Relaxed structures from a DFT study of an adlayer of CO on Al/Rh-terminated RhAl(110)

They can include metastable forms and reference structures, such as a clean host or a free molecule. Learned potentials proposed many of the starting structures, and made any amorphous part.

A slab (Al32CORh32), relaxed in rev-vdW-DF2 with the first 32 atoms held:
66
Lattice="10.3569 0 0 -3.4523 9.7646 0 0 0 22.5" pbc="T T F"
Rh 0.863 1.221 6
Al 3.452 1.221 6
Rh 6.042 1.221 6
Al 8.631 1.221 6
Al 0 3.662 6
Rh 2.589 3.662 6
Al 5.178 3.662 6
Rh 7.768 3.662 6
Rh -0.863 6.103 6
Al 1.726 6.103 6
Rh 4.315 6.103 6
Al 6.905 6.103 6
Al -1.726 8.544 6
Rh 0.863 8.544 6
Al 3.452 8.544 6
Rh 6.042 8.544 6
Al 0 0 8.114
Rh 2.589 0 8.114
Al 5.178 0 8.114
Rh 7.768 0 8.114
Rh -0.863 2.441 8.114
Al 1.726 2.441 8.114
Rh 4.315 2.441 8.114
Al 6.905 2.441 8.114
Al -1.726 4.882 8.114
Rh 0.863 4.882 8.114
Al 3.452 4.882 8.114
Rh 6.042 4.882 8.114
Rh -2.589 7.324 8.114
Al 0 7.324 8.114
Rh 2.589 7.324 8.114
Al 5.179 7.324 8.114
Al 3.448 1.218 10.243
Rh 6.04 1.22 10.186
Rh 0.821 1.25 10.214
Rh 7.809 3.632 10.214
Rh 2.591 3.662 10.186
Al 5.182 3.664 10.243
Rh -0.863 6.104 10.186
Al 1.729 6.106 10.25
Rh 4.314 6.104 10.182
Al 6.904 6.098 10.243
Al -1.726 8.548 10.243
Rh 0.865 8.543 10.182
Al 3.449 8.54 10.249
Rh 6.041 8.542 10.186
Al 8.618 1.203 10.253
Al 0.012 3.679 10.253
Rh 2.586 0.002 12.238
Rh 4.315 2.441 12.249
Rh 6.045 4.88 12.238
Rh -2.589 7.323 12.249
Rh 0.867 4.888 12.255
Rh 2.589 7.323 12.257
Rh 4.31 9.758 12.255
Al 1.761 2.439 12.414
Al 6.868 2.443 12.412
Al 3.464 4.89 12.448
Al 8.617 4.914 12.414
Al 0.003 7.337 12.448
Al 5.175 7.31 12.448
Al -3.438 9.731 12.412
Al 1.714 9.757 12.448
Rh 9.492 2.439 12.456
C 9.48 2.418 14.331
O 9.471 2.402 15.485

A slab (Al32C4O4Rh32), relaxed in rev-vdW-DF2 with the first 32 atoms held:
72
Lattice="10.3569 0 0 -3.4523 9.7646 0 0 0 22.5" pbc="T T F"
Rh 0.863 1.221 6
Al 3.452 1.221 6
Rh 6.042 1.221 6
Al 8.631 1.221 6
Al 0 3.662 6
Rh 2.589 3.662 6
Al 5.178 3.662 6
Rh 7.768 3.662 6
Rh -0.863 6.103 6
Al 1.726 6.103 6
Rh 4.315 6.103 6
Al 6.905 6.103 6
Al -1.726 8.544 6
Rh 0.863 8.544 6
Al 3.452 8.544 6
Rh 6.042 8.544 6
Al 0 0 8.114
Rh 2.589 0 8.114
Al 5.178 0 8.114
Rh 7.768 0 8.114
Rh -0.863 2.441 8.114
Al 1.726 2.441 8.114
Rh 4.315 2.441 8.114
Al 6.905 2.441 8.114
Al -1.726 4.882 8.114
Rh 0.863 4.882 8.114
Al 3.452 4.882 8.114
Rh 6.042 4.882 8.114
Rh -2.589 7.324 8.114
Al 0 7.324 8.114
Rh 2.589 7.324 8.114
Al 5.179 7.324 8.114
Rh 0.863 1.22 10.246
Al 3.459 1.23 10.236
Rh 6.041 1.22 10.172
Al 8.624 1.211 10.236
Al 0.007 3.671 10.236
Rh 2.589 3.662 10.172
Al 5.171 3.652 10.236
Rh 7.768 3.662 10.246
Rh -0.863 6.103 10.172
Al 1.719 6.093 10.236
Rh 4.315 6.103 10.246
Al 6.911 6.112 10.236
Al -1.733 8.534 10.236
Rh 0.863 8.544 10.246
Rh 6.041 8.544 10.172
Al 3.459 8.553 10.236
Rh 7.767 0 12.247
Rh 4.315 2.441 12.247
Rh 0.863 4.882 12.247
Rh -2.589 7.323 12.247
Al 5.201 0.032 12.375
Al 6.881 2.408 12.374
Al 1.749 2.474 12.375
Al 3.429 4.849 12.374
Al -1.703 4.915 12.375
Al -0.023 7.29 12.374
Al 5.201 7.356 12.375
Al 6.881 9.732 12.374
Rh 2.589 -0.001 12.451
Rh -0.864 2.441 12.451
Rh 6.041 4.882 12.451
Rh 2.589 7.323 12.451
C 9.49 2.438 14.325
C 6.04 4.878 14.325
C 2.585 7.32 14.325
C -0.865 9.76 14.325
O 9.487 2.437 15.479
O 6.039 4.875 15.479
O 2.582 7.318 15.479
O -0.865 9.757 15.479

A slab (Al32C4O4Rh32), relaxed in rev-vdW-DF2 with the first 32 atoms held:
72
Lattice="10.3569 0 0 -3.4523 9.7646 0 0 0 22.5" pbc="T T F"
Rh 0.863 1.221 6
Al 3.452 1.221 6
Rh 6.042 1.221 6
Al 8.631 1.221 6
Al 0 3.662 6
Rh 2.589 3.662 6
Al 5.178 3.662 6
Rh 7.768 3.662 6
Rh -0.863 6.103 6
Al 1.726 6.103 6
Rh 4.315 6.103 6
Al 6.905 6.103 6
Al -1.726 8.544 6
Rh 0.863 8.544 6
Al 3.452 8.544 6
Rh 6.042 8.544 6
Al 0 0 8.114
Rh 2.589 0 8.114
Al 5.178 0 8.114
Rh 7.768 0 8.114
Rh -0.863 2.441 8.114
Al 1.726 2.441 8.114
Rh 4.315 2.441 8.114
Al 6.905 2.441 8.114
Al -1.726 4.882 8.114
Rh 0.863 4.882 8.114
Al 3.452 4.882 8.114
Rh 6.042 4.882 8.114
Rh -2.589 7.324 8.114
Al 0 7.324 8.114
Rh 2.589 7.324 8.114
Al 5.179 7.324 8.114
Al 3.432 1.192 10.236
Rh 5.995 1.245 10.206
Al 8.614 1.21 10.238
Rh 0.813 1.252 10.213
Rh 2.628 3.626 10.206
Al 0.007 3.679 10.236
Al 5.181 3.666 10.244
Rh 7.767 3.667 10.238
Rh -0.861 6.109 10.175
Al 1.722 6.084 10.238
Rh 4.321 6.104 10.238
Al 6.918 6.123 10.236
Al -1.722 8.55 10.24
Rh 0.909 8.507 10.213
Rh 6.047 8.548 10.175
Al 3.466 8.557 10.236
Rh 7.765 0.005 12.239
Rh 0.869 4.881 12.239
Rh -0.87 9.755 12.233
Rh -2.583 7.332 12.251
Al 1.705 2.426 12.369
Al 6.899 2.414 12.354
Al -1.688 4.931 12.359
Al 3.428 4.868 12.354
Rh 6.054 4.899 12.435
Al -0.033 7.334 12.449
Al 5.212 7.375 12.36
Al -3.431 9.737 12.449
Al 1.719 9.74 12.369
Rh 4.302 2.422 12.454
Rh 9.473 2.454 12.454
Rh 2.608 7.308 12.454
C 4.208 2.288 14.333
C 9.46 2.453 14.329
C 6.164 5.051 14.31
C 2.609 7.296 14.329
O 4.163 2.224 15.484
O 9.447 2.459 15.483
O 6.216 5.119 15.461
O 2.617 7.288 15.483

A slab (Al32C4O4Rh32), relaxed in rev-vdW-DF2 with the first 32 atoms held:
72
Lattice="10.3569 0 0 -3.4523 9.7646 0 0 0 22.5" pbc="T T F"
Rh 0.863 1.221 6
Al 3.452 1.221 6
Rh 6.042 1.221 6
Al 8.631 1.221 6
Al 0 3.662 6
Rh 2.589 3.662 6
Al 5.178 3.662 6
Rh 7.768 3.662 6
Rh -0.863 6.103 6
Al 1.726 6.103 6
Rh 4.315 6.103 6
Al 6.905 6.103 6
Al -1.726 8.544 6
Rh 0.863 8.544 6
Al 3.452 8.544 6
Rh 6.042 8.544 6
Al 0 0 8.114
Rh 2.589 0 8.114
Al 5.178 0 8.114
Rh 7.768 0 8.114
Rh -0.863 2.441 8.114
Al 1.726 2.441 8.114
Rh 4.315 2.441 8.114
Al 6.905 2.441 8.114
Al -1.726 4.882 8.114
Rh 0.863 4.882 8.114
Al 3.452 4.882 8.114
Rh 6.042 4.882 8.114
Rh -2.589 7.324 8.114
Al 0 7.324 8.114
Rh 2.589 7.324 8.114
Al 5.179 7.324 8.114
Rh 0.91 1.182 10.213
Al 3.453 1.212 10.249
Al 8.632 1.233 10.232
Rh 6.007 1.253 10.208
Al -0.002 3.649 10.232
Rh 2.624 3.629 10.208
Al 5.177 3.671 10.249
Rh 7.721 3.701 10.213
Rh -0.867 6.097 10.176
Al 1.718 6.082 10.235
Rh 4.309 6.113 10.238
Al 6.91 6.121 10.232
Al -1.732 8.526 10.232
Rh 0.87 8.534 10.238
Rh 6.046 8.55 10.176
Al 3.46 8.565 10.236
Rh 7.771 0.016 12.238
Rh -0.863 2.441 12.227
Rh 0.86 4.866 12.238
Rh -2.589 7.324 12.241
Al 5.222 0.008 12.352
Al 10.318 0.033 12.424
Al 1.662 2.449 12.424
Rh 4.315 2.441 12.444
Al 6.968 2.433 12.424
Al -1.687 4.849 12.424
Al 3.408 4.875 12.351
Rh 6.04 4.93 12.439
Al -0.013 7.258 12.352
Rh 2.589 7.324 12.45
Al 5.192 7.389 12.352
Rh -0.861 9.716 12.439
C 4.311 2.445 14.335
C 6.163 5.153 14.305
C 2.59 7.322 14.326
C -0.983 9.491 14.305
O 4.308 2.447 15.489
O 6.218 5.274 15.452
O 2.591 7.322 15.48
O -1.036 9.368 15.451

A slab (Al32C4O4Rh32), relaxed in rev-vdW-DF2 with the first 32 atoms held:
72
Lattice="10.3569 0 0 -3.4523 9.7646 0 0 0 22.5" pbc="T T F"
Rh 0.863 1.221 6
Al 3.452 1.221 6
Rh 6.042 1.221 6
Al 8.631 1.221 6
Al 0 3.662 6
Rh 2.589 3.662 6
Al 5.178 3.662 6
Rh 7.768 3.662 6
Rh -0.863 6.103 6
Al 1.726 6.103 6
Rh 4.315 6.103 6
Al 6.905 6.103 6
Al -1.726 8.544 6
Rh 0.863 8.544 6
Al 3.452 8.544 6
Rh 6.042 8.544 6
Al 0 0 8.114
Rh 2.589 0 8.114
Al 5.178 0 8.114
Rh 7.768 0 8.114
Rh -0.863 2.441 8.114
Al 1.726 2.441 8.114
Rh 4.315 2.441 8.114
Al 6.905 2.441 8.114
Al -1.726 4.882 8.114
Rh 0.863 4.882 8.114
Al 3.452 4.882 8.114
Rh 6.042 4.882 8.114
Rh -2.589 7.324 8.114
Al 0 7.324 8.114
Rh 2.589 7.324 8.114
Al 5.179 7.324 8.114
Rh 0.903 1.18 10.209
Al 3.452 1.221 10.242
Al 8.631 1.221 10.239
Rh 6.002 1.261 10.209
Al -0.011 3.632 10.236
Rh 2.589 3.662 10.234
Al 5.189 3.691 10.236
Rh 7.768 3.662 10.179
Rh -0.823 6.062 10.209
Al 1.726 6.103 10.242
Rh 4.275 6.144 10.209
Al 6.905 6.103 10.239
Al -1.737 8.514 10.237
Rh 0.863 8.544 10.234
Rh 6.042 8.544 10.179
Al 3.463 8.574 10.237
Rh 7.764 0.011 12.242
Rh -0.86 2.431 12.242
Rh 6.038 4.893 12.242
Rh -2.586 7.313 12.242
Al 5.211 0.037 12.347
Al 1.694 2.404 12.346
Al 3.484 4.92 12.346
Al -0.032 7.286 12.347
Al 6.955 2.448 12.431
Rh 4.308 2.476 12.442
Rh 0.87 4.848 12.442
Al 8.58 4.875 12.431
Al 5.229 7.331 12.43
Rh 2.582 7.358 12.442
Rh -0.856 9.731 12.442
Al 6.854 9.757 12.43
C 4.398 2.634 14.317
C 0.78 4.691 14.317
C 2.675 7.51 14.318
C -0.949 9.578 14.318
O 4.428 2.716 15.468
O 0.749 4.609 15.468
O 2.708 7.588 15.468
O -0.981 9.5 15.468

A slab (Al32C6O6Rh32), relaxed in rev-vdW-DF2 with the first 32 atoms held:
76
Lattice="10.3569 0 0 -3.4523 9.7646 0 0 0 22.5" pbc="T T F"
Rh 0.863 1.221 6
Al 3.452 1.221 6
Rh 6.042 1.221 6
Al 8.631 1.221 6
Al 0 3.662 6
Rh 2.589 3.662 6
Al 5.178 3.662 6
Rh 7.768 3.662 6
Rh -0.863 6.103 6
Al 1.726 6.103 6
Rh 4.315 6.103 6
Al 6.905 6.103 6
Al -1.726 8.544 6
Rh 0.863 8.544 6
Al 3.452 8.544 6
Rh 6.042 8.544 6
Al 0 0 8.114
Rh 2.589 0 8.114
Al 5.178 0 8.114
Rh 7.768 0 8.114
Rh -0.863 2.441 8.114
Al 1.726 2.441 8.114
Rh 4.315 2.441 8.114
Al 6.905 2.441 8.114
Al -1.726 4.882 8.114
Rh 0.863 4.882 8.114
Al 3.452 4.882 8.114
Rh 6.042 4.882 8.114
Rh -2.589 7.324 8.114
Al 0 7.324 8.114
Rh 2.589 7.324 8.114
Al 5.179 7.324 8.114
Rh 0.855 1.208 10.241
Al 3.44 1.22 10.231
Al 8.615 1.213 10.217
Rh 5.994 1.254 10.206
Al 0.004 3.65 10.231
Rh 2.589 3.662 10.233
Al 5.175 3.674 10.231
Rh 7.768 3.662 10.244
Rh -0.816 6.069 10.206
Al 1.739 6.103 10.231
Rh 4.324 6.115 10.241
Al 6.921 6.111 10.217
Al -1.728 8.526 10.217
Rh 0.863 8.544 10.244
Rh 6.042 8.544 10.168
Al 3.454 8.562 10.217
Rh 7.759 0.006 12.223
Rh -2.58 7.317 12.223
Al 5.197 0.017 12.335
Al 1.713 2.422 12.321
Al 6.894 2.418 12.335
Al -1.716 4.905 12.335
Al 3.466 4.902 12.321
Al -0.018 7.306 12.335
Al 5.214 7.373 12.343
Al 6.87 9.715 12.343
Rh 9.475 2.417 12.446
Rh 4.299 2.453 12.444
Rh 0.878 4.872 12.444
Rh 6.06 4.906 12.446
Rh 2.606 7.349 12.446
Rh -0.879 9.739 12.446
C 9.329 2.214 14.312
C 4.265 2.477 14.334
C 0.904 4.853 14.334
C 6.218 5.102 14.312
C 2.747 7.557 14.312
C -1.011 9.525 14.312
O 9.25 2.11 15.459
O 4.237 2.496 15.487
O 0.928 4.836 15.488
O 6.304 5.2 15.459
O 2.818 7.667 15.459
O -1.076 9.411 15.459

A slab (Al32C6O6Rh32), relaxed in rev-vdW-DF2 with the first 32 atoms held:
76
Lattice="10.3569 0 0 -3.4523 9.7646 0 0 0 22.5" pbc="T T F"
Rh 0.863 1.221 6
Al 3.452 1.221 6
Rh 6.042 1.221 6
Al 8.631 1.221 6
Al 0 3.662 6
Rh 2.589 3.662 6
Al 5.178 3.662 6
Rh 7.768 3.662 6
Rh -0.863 6.103 6
Al 1.726 6.103 6
Rh 4.315 6.103 6
Al 6.905 6.103 6
Al -1.726 8.544 6
Rh 0.863 8.544 6
Al 3.452 8.544 6
Rh 6.042 8.544 6
Al 0 0 8.114
Rh 2.589 0 8.114
Al 5.178 0 8.114
Rh 7.768 0 8.114
Rh -0.863 2.441 8.114
Al 1.726 2.441 8.114
Rh 4.315 2.441 8.114
Al 6.905 2.441 8.114
Al -1.726 4.882 8.114
Rh 0.863 4.882 8.114
Al 3.452 4.882 8.114
Rh 6.042 4.882 8.114
Rh -2.589 7.324 8.114
Al 0 7.324 8.114
Rh 2.589 7.324 8.114
Al 5.179 7.324 8.114
Rh 0.862 1.212 10.237
Al 3.444 1.228 10.232
Al 8.627 1.197 10.217
Rh 5.999 1.261 10.208
Rh 7.811 3.622 10.208
Al 0.008 3.654 10.232
Rh 2.591 3.671 10.237
Al 5.182 3.685 10.217
Rh -0.864 6.094 10.237
Al 1.718 6.11 10.232
Rh 4.272 6.143 10.208
Al 6.901 6.079 10.217
Al -1.718 8.537 10.232
Rh 6.085 8.504 10.208
Rh 0.864 8.553 10.237
Al 3.456 8.568 10.217
Rh 7.768 0 12.216
Rh 6.042 4.882 12.216
Al 5.206 0.036 12.332
Al 1.726 2.441 12.322
Al 6.905 2.441 12.345
Al 8.603 4.846 12.332
Al 3.48 4.919 12.332
Al 0 7.324 12.321
Al 5.179 7.324 12.345
Al 6.877 9.728 12.332
Rh 2.589 0 12.435
Rh 0.863 4.882 12.435
Rh 9.493 2.403 12.453
Rh 4.316 2.479 12.453
Rh 7.767 7.285 12.453
Rh 2.59 7.362 12.453
C 2.59 -0.001 14.326
C 9.365 2.183 14.319
C 4.444 2.7 14.319
C 0.862 4.884 14.326
C 7.641 7.062 14.319
C 2.716 7.585 14.319
O 9.305 2.061 15.465
O 4.503 2.822 15.465
O 0.861 4.885 15.48
O 7.583 6.939 15.465
O 2.775 7.709 15.465
O -0.862 9.763 15.48

A slab (Al32C6O6Rh32), relaxed in rev-vdW-DF2 with the first 32 atoms held:
76
Lattice="10.3569 0 0 -3.4523 9.7646 0 0 0 22.5" pbc="T T F"
Rh 0.863 1.221 6
Al 3.452 1.221 6
Rh 6.042 1.221 6
Al 8.631 1.221 6
Al 0 3.662 6
Rh 2.589 3.662 6
Al 5.178 3.662 6
Rh 7.768 3.662 6
Rh -0.863 6.103 6
Al 1.726 6.103 6
Rh 4.315 6.103 6
Al 6.905 6.103 6
Al -1.726 8.544 6
Rh 0.863 8.544 6
Al 3.452 8.544 6
Rh 6.042 8.544 6
Al 0 0 8.114
Rh 2.589 0 8.114
Al 5.178 0 8.114
Rh 7.768 0 8.114
Rh -0.863 2.441 8.114
Al 1.726 2.441 8.114
Rh 4.315 2.441 8.114
Al 6.905 2.441 8.114
Al -1.726 4.882 8.114
Rh 0.863 4.882 8.114
Al 3.452 4.882 8.114
Rh 6.042 4.882 8.114
Rh -2.589 7.324 8.114
Al 0 7.324 8.114
Rh 2.589 7.324 8.114
Al 5.179 7.324 8.114
Rh 0.858 1.224 10.244
Al 3.449 1.215 10.229
Rh 6.002 1.249 10.2
Al 8.622 1.209 10.225
Rh 2.628 3.634 10.199
Al 0.008 3.674 10.225
Al 5.182 3.667 10.229
Rh 7.774 3.657 10.243
Rh -0.903 6.131 10.2
Al 1.718 6.091 10.225
Rh 4.31 6.106 10.244
Al 6.901 6.098 10.229
Al -1.723 8.549 10.229
Rh 0.87 8.539 10.243
Rh 6.08 8.517 10.199
Al 3.461 8.556 10.225
Rh 7.768 -0.001 12.221
Rh 0.864 4.882 12.221
Al 5.226 0.005 12.345
Al 10.311 -0.001 12.344
Al 6.916 2.395 12.345
Al 1.711 2.485 12.345
Al -1.679 4.887 12.345
Al 3.406 4.882 12.344
Al 0.011 7.277 12.345
Al 5.164 7.367 12.345
Rh 4.312 2.443 12.433
Rh 6.044 4.88 12.417
Rh 7.764 7.326 12.433
Rh -0.861 9.763 12.417
Rh 9.492 2.442 12.463
Rh 2.587 7.325 12.463
C -0.858 2.437 14.337
C 4.266 2.475 14.332
C 6.091 4.846 14.315
C 2.594 7.319 14.337
C 7.718 7.357 14.332
C -0.813 9.728 14.315
O -0.854 2.433 15.491
O 4.227 2.502 15.483
O 6.133 4.816 15.467
O 2.597 7.315 15.491
O 7.68 7.384 15.483
O -0.772 9.698 15.467

A slab (Al32C6O6Rh32), relaxed in rev-vdW-DF2 with the first 32 atoms held:
76
Lattice="10.3569 0 0 -3.4523 9.7646 0 0 0 22.5" pbc="T T F"
Rh 0.863 1.221 6
Al 3.452 1.221 6
Rh 6.042 1.221 6
Al 8.631 1.221 6
Al 0 3.662 6
Rh 2.589 3.662 6
Al 5.178 3.662 6
Rh 7.768 3.662 6
Rh -0.863 6.103 6
Al 1.726 6.103 6
Rh 4.315 6.103 6
Al 6.905 6.103 6
Al -1.726 8.544 6
Rh 0.863 8.544 6
Al 3.452 8.544 6
Rh 6.042 8.544 6
Al 0 0 8.114
Rh 2.589 0 8.114
Al 5.178 0 8.114
Rh 7.768 0 8.114
Rh -0.863 2.441 8.114
Al 1.726 2.441 8.114
Rh 4.315 2.441 8.114
Al 6.905 2.441 8.114
Al -1.726 4.882 8.114
Rh 0.863 4.882 8.114
Al 3.452 4.882 8.114
Rh 6.042 4.882 8.114
Rh -2.589 7.324 8.114
Al 0 7.324 8.114
Rh 2.589 7.324 8.114
Al 5.179 7.324 8.114
Rh 0.824 1.248 10.2
Al 3.444 1.208 10.225
Rh 6.035 1.225 10.243
Al 8.627 1.216 10.229
Rh 7.807 3.634 10.199
Al 0.003 3.667 10.229
Rh 2.595 3.657 10.244
Al 5.187 3.674 10.225
Rh -0.869 6.107 10.243
Al 1.723 6.098 10.229
Rh 4.276 6.131 10.199
Al 6.896 6.091 10.225
Rh 0.902 8.516 10.2
Al 3.456 8.549 10.229
Rh 6.048 8.54 10.244
Al -1.718 8.556 10.225
Rh 2.589 0 12.221
Rh 6.042 4.882 12.221
Al 0.047 0.004 12.346
Al 1.738 2.396 12.346
Al 6.891 2.486 12.344
Al 3.499 4.885 12.344
Al 8.584 4.88 12.344
Al 5.192 7.279 12.344
Al -0.012 7.369 12.345
Al 1.679 9.761 12.345
Rh 7.768 0 12.417
Rh -0.864 2.442 12.433
Rh 0.863 4.882 12.417
Rh 2.59 7.323 12.433
Rh 4.315 2.441 12.463
Rh -2.589 7.324 12.463
C 7.768 -0.001 14.316
C 4.317 2.442 14.337
C 9.479 2.451 14.332
C 0.863 4.882 14.316
C -2.589 7.322 14.337
C 2.599 7.316 14.332
O 4.318 2.443 15.491
O 9.469 2.458 15.485
O 0.863 4.881 15.469
O 2.607 7.31 15.485
O 7.767 7.322 15.491
O 4.316 9.763 15.469

A slab (Al32C8O8Rh32), relaxed in rev-vdW-DF2 with the first 32 atoms held:
80
Lattice="10.3569 0 0 -3.4523 9.7646 0 0 0 22.5" pbc="T T F"
Rh 0.863 1.221 6
Al 3.452 1.221 6
Rh 6.042 1.221 6
Al 8.631 1.221 6
Al 0 3.662 6
Rh 2.589 3.662 6
Al 5.178 3.662 6
Rh 7.768 3.662 6
Rh -0.863 6.103 6
Al 1.726 6.103 6
Rh 4.315 6.103 6
Al 6.905 6.103 6
Al -1.726 8.544 6
Rh 0.863 8.544 6
Al 3.452 8.544 6
Rh 6.042 8.544 6
Al 0 0 8.114
Rh 2.589 0 8.114
Al 5.178 0 8.114
Rh 7.768 0 8.114
Rh -0.863 2.441 8.114
Al 1.726 2.441 8.114
Rh 4.315 2.441 8.114
Al 6.905 2.441 8.114
Al -1.726 4.882 8.114
Rh 0.863 4.882 8.114
Al 3.452 4.882 8.114
Rh 6.042 4.882 8.114
Rh -2.589 7.324 8.114
Al 0 7.324 8.114
Rh 2.589 7.324 8.114
Al 5.179 7.324 8.114
Rh 0.864 1.221 10.235
Al 3.453 1.222 10.215
Rh 6.042 1.222 10.235
Al 8.631 1.221 10.215
Al 0.001 3.663 10.215
Rh 2.589 3.663 10.235
Al 5.179 3.663 10.215
Rh 7.769 3.662 10.235
Rh -0.863 6.104 10.235
Al 1.727 6.104 10.215
Rh 4.316 6.103 10.235
Al 6.905 6.104 10.215
Al -1.726 8.545 10.215
Rh 0.864 8.545 10.235
Al 3.453 8.545 10.215
Rh 6.042 8.545 10.235
Al 0.001 0.002 12.303
Al 5.179 0.002 12.303
Al 1.727 2.443 12.303
Al 6.906 2.443 12.303
Al -1.725 4.884 12.303
Al 3.453 4.884 12.303
Al 0.001 7.325 12.303
Al 5.179 7.325 12.303
Rh 2.591 0.002 12.423
Rh 7.769 0.003 12.423
Rh -0.861 2.443 12.423
Rh 4.316 2.444 12.423
Rh 0.864 4.885 12.423
Rh 6.044 4.884 12.423
Rh -2.588 7.326 12.423
Rh 2.591 7.325 12.423
C 7.744 0.029 14.323
C -0.83 2.43 14.323
C 4.292 2.47 14.323
C 0.84 4.911 14.323
C 6.074 4.871 14.323
C 2.622 7.312 14.323
C 7.745 7.352 14.323
C -0.83 9.754 14.323
O 7.722 0.052 15.476
O -0.803 2.419 15.476
O 4.271 2.493 15.476
O 0.819 4.933 15.476
O 6.101 4.86 15.476
O 2.649 7.301 15.476
O 7.724 7.375 15.476
O -0.804 9.743 15.476

A slab (Al32C8O8Rh32), relaxed in rev-vdW-DF2 with the first 32 atoms held:
80
Lattice="10.3569 0 0 -3.4523 9.7646 0 0 0 22.5" pbc="T T F"
Rh 0.863 1.221 6
Al 3.452 1.221 6
Rh 6.042 1.221 6
Al 8.631 1.221 6
Al 0 3.662 6
Rh 2.589 3.662 6
Al 5.178 3.662 6
Rh 7.768 3.662 6
Rh -0.863 6.103 6
Al 1.726 6.103 6
Rh 4.315 6.103 6
Al 6.905 6.103 6
Al -1.726 8.544 6
Rh 0.863 8.544 6
Al 3.452 8.544 6
Rh 6.042 8.544 6
Al 0 0 8.114
Rh 2.589 0 8.114
Al 5.178 0 8.114
Rh 7.768 0 8.114
Rh -0.863 2.441 8.114
Al 1.726 2.441 8.114
Rh 4.315 2.441 8.114
Al 6.905 2.441 8.114
Al -1.726 4.882 8.114
Rh 0.863 4.882 8.114
Al 3.452 4.882 8.114
Rh 6.042 4.882 8.114
Rh -2.589 7.324 8.114
Al 0 7.324 8.114
Rh 2.589 7.324 8.114
Al 5.179 7.324 8.114
Rh 0.899 1.194 10.184
Al 3.464 1.216 10.231
Al 8.631 1.232 10.205
Al -0.018 3.652 10.204
Rh 2.571 3.665 10.217
Al 5.168 3.658 10.219
Rh 7.719 3.687 10.201
Rh -0.857 6.098 10.237
Al 1.723 6.109 10.222
Rh 4.318 6.104 10.217
Al 6.906 6.106 10.217
Al -1.709 8.536 10.219
Rh 6.051 8.546 10.222
Al 3.453 8.55 10.234
Rh 6.037 1.209 10.282
Rh 0.882 8.555 10.273
Rh 9.486 2.442 12.202
Al 0.012 0.034 12.287
Al 1.668 2.436 12.289
Al 6.925 2.447 12.341
Al 8.624 4.839 12.318
Al 3.438 4.882 12.273
Al 0.019 7.326 12.33
Al 5.203 7.327 12.293
Rh 2.567 0.008 12.418
Rh 7.824 0.007 12.438
Rh 4.273 2.475 12.408
Rh 0.837 4.866 12.439
Rh 6.036 4.886 12.419
Rh -2.576 7.313 12.409
Rh 2.624 7.296 12.43
Al 5.19 0.007 12.527
C 8.204 0.122 14.279
C 2.318 0.156 14.295
C 3.994 2.69 14.277
C 0.704 4.655 14.305
C 6.039 4.868 14.318
C 2.85 7.088 14.296
C -2.507 7.268 14.307
C 5.241 0.047 14.59
O 8.439 0.166 15.41
O 2.134 0.261 15.43
O 3.786 2.852 15.401
O 3.011 6.93 15.43
O 0.627 4.545 15.452
O 6.049 4.851 15.471
O -2.446 7.227 15.459
O 5.29 0.068 15.731

A slab (Al32C10O10Rh32), relaxed in rev-vdW-DF2 with the first 32 atoms held:
84
Lattice="10.3569 0 0 -3.4523 9.7646 0 0 0 22.5" pbc="T T F"
Rh 0.863 1.221 6
Al 3.452 1.221 6
Rh 6.042 1.221 6
Al 8.631 1.221 6
Al 0 3.662 6
Rh 2.589 3.662 6
Al 5.178 3.662 6
Rh 7.768 3.662 6
Rh -0.863 6.103 6
Al 1.726 6.103 6
Rh 4.315 6.103 6
Al 6.905 6.103 6
Al -1.726 8.544 6
Rh 0.863 8.544 6
Al 3.452 8.544 6
Rh 6.042 8.544 6
Al 0 0 8.114
Rh 2.589 0 8.114
Al 5.178 0 8.114
Rh 7.768 0 8.114
Rh -0.863 2.441 8.114
Al 1.726 2.441 8.114
Rh 4.315 2.441 8.114
Al 6.905 2.441 8.114
Al -1.726 4.882 8.114
Rh 0.863 4.882 8.114
Al 3.452 4.882 8.114
Rh 6.042 4.882 8.114
Rh -2.589 7.324 8.114
Al 0 7.324 8.114
Rh 2.589 7.324 8.114
Al 5.179 7.324 8.114
Rh 0.879 1.21 10.203
Al 3.467 1.218 10.206
Al 8.63 1.231 10.222
Al -0.01 3.66 10.221
Rh 2.59 3.662 10.2
Al 5.189 3.664 10.222
Al 1.712 6.106 10.205
Rh 4.3 6.114 10.203
Al 6.906 6.093 10.221
Al -1.719 8.532 10.205
Rh 0.864 8.544 10.224
Rh 6.042 8.544 10.2
Al 3.445 8.557 10.206
Rh 6.058 1.244 10.271
Rh 7.768 3.662 10.325
Rh -0.879 6.081 10.27
Al 5.195 0.023 12.303
Al 1.742 2.42 12.252
Al 3.437 4.904 12.252
Al -0.015 7.302 12.302
Al 5.153 7.332 12.252
Al -3.427 9.758 12.252
Rh -0.793 2.393 12.408
Rh 4.274 2.457 12.4
Rh 0.906 4.867 12.4
Rh 5.972 4.933 12.408
Rh 2.56 7.345 12.401
Rh 7.739 7.359 12.4
Rh -0.832 9.744 12.401
Rh 4.344 9.731 12.4
Al 6.913 2.453 12.506
Al 8.625 4.875 12.506
C -0.476 2.17 14.269
C 4.013 2.597 14.277
C 1.17 4.728 14.277
C 5.656 5.158 14.269
C 2.44 7.431 14.297
C 7.519 7.562 14.276
C 4.563 9.532 14.277
C -0.708 9.657 14.296
C 6.895 2.428 14.556
C -1.712 4.902 14.555
O -0.254 2.014 15.393
O 3.815 2.686 15.411
O 1.369 4.639 15.411
O 5.434 5.316 15.392
O 2.329 7.509 15.442
O 7.369 7.719 15.41
O 4.713 9.375 15.411
O -0.595 9.577 15.442
O 6.884 2.413 15.701
O -1.7 4.92 15.7
